RaSr2RhO5 (Immm)

RaSr2RhO5 was derived from BaSr2RhO5 (Immm; itself a constructed crystal) by replacing Ba by Ra.

Method
We optimised the atoms and lattice with plane-wave r2SCAN in VASP, keeping the symmetry. We then ran the hybrid HSE06 (VASP) on the result. For comparison we relaxed it with PBEsol (VASP) and the machine-learned potential PET-MAD-S 1.6.

Computing times, on virtual CPUs of a shared Intel Xeon server
Method | k-points | One run
r2SCAN (VASP) | 9×9×9 | 4.1 min on 4 CPUs
PBEsol (VASP) | 9×9×9 | 3.9 min on 2 CPUs
r2SCAN+rVV10 (VASP) | 9×9×9 | 4.6 min on 4 CPUs
OFR2 (VASP) | 9×9×9 | 2.3 min on 4 CPUs
HSE06 (VASP) | 8×8×8 | 92 min on 16 CPUs
PET-MAD-S 1.6 | n/a | under 1 s on 1 CPU
One run is the wall time to compute the 9-atom cell from scratch, at fixed geometry with those k-points, plus any analysis of its bands, orbitals and charges, which differs between methods. HSE06 (VASP) takes its exact exchange from every second k-point along each axis.

HSE06 tends to make a metal's bands too wide and its moments too large, so a GGA is often nearer to measurement. The density of states is a broadened average over interpolated bands, and can be 20% or more from the value at the Fermi level itself. A review of the runs doubts the density of states from PBEsol (VASP), r2SCAN (VASP), r2SCAN+rVV10 (VASP) and OFR2 (VASP), as the average over energy may be far from the value at the Fermi level itself, and can even change the other way. A review of the runs doubts the density of states from HSE06 (VASP), as the k-mesh, or the interpolation on it, may be too coarse.

Structure
The crystal is orthorhombic (Immm). Its primitive cell in fractional coordinates:
a, b, c = 3.856, 6.078, 6.935 Å; α, β, γ = 115.99°, 106.14°, 90°
O 0 0.5 0
O 0.6284 0.8599 0.2569
O 0.3716 0.1401 0.7431
O 0.6284 0.397 0.2569
O 0.3716 0.603 0.7431
Sr 0.2133 0.7133 0.4266
Sr 0.7867 0.2867 0.5734
Rh 0.5 0.5 0
Ra 0 0 0

Properties
Formation energy (eV/atom): r2SCAN gives −2.377, PBEsol gives −2.232
Volume per atom (Å³): r2SCAN gives 15.44, PBEsol gives 15.05, PET-MAD-S 1.6 gives 15.37
Bulk modulus (GPa): PET-MAD-S 1.6 gives 92
Density of states at E_F (states/eV per atom): r2SCAN gives 0.49, HSE06 gives 0.12, PBEsol gives 0.49

It has no band gap in r2SCAN, and the states at the Fermi level are mainly Rh d and O p. It has none in HSE06 either.

Stability
At 0 K, PET-MAD-S 1.6 finds it unstable, with imaginary vibration at the zone centre (down to 162i cm⁻¹).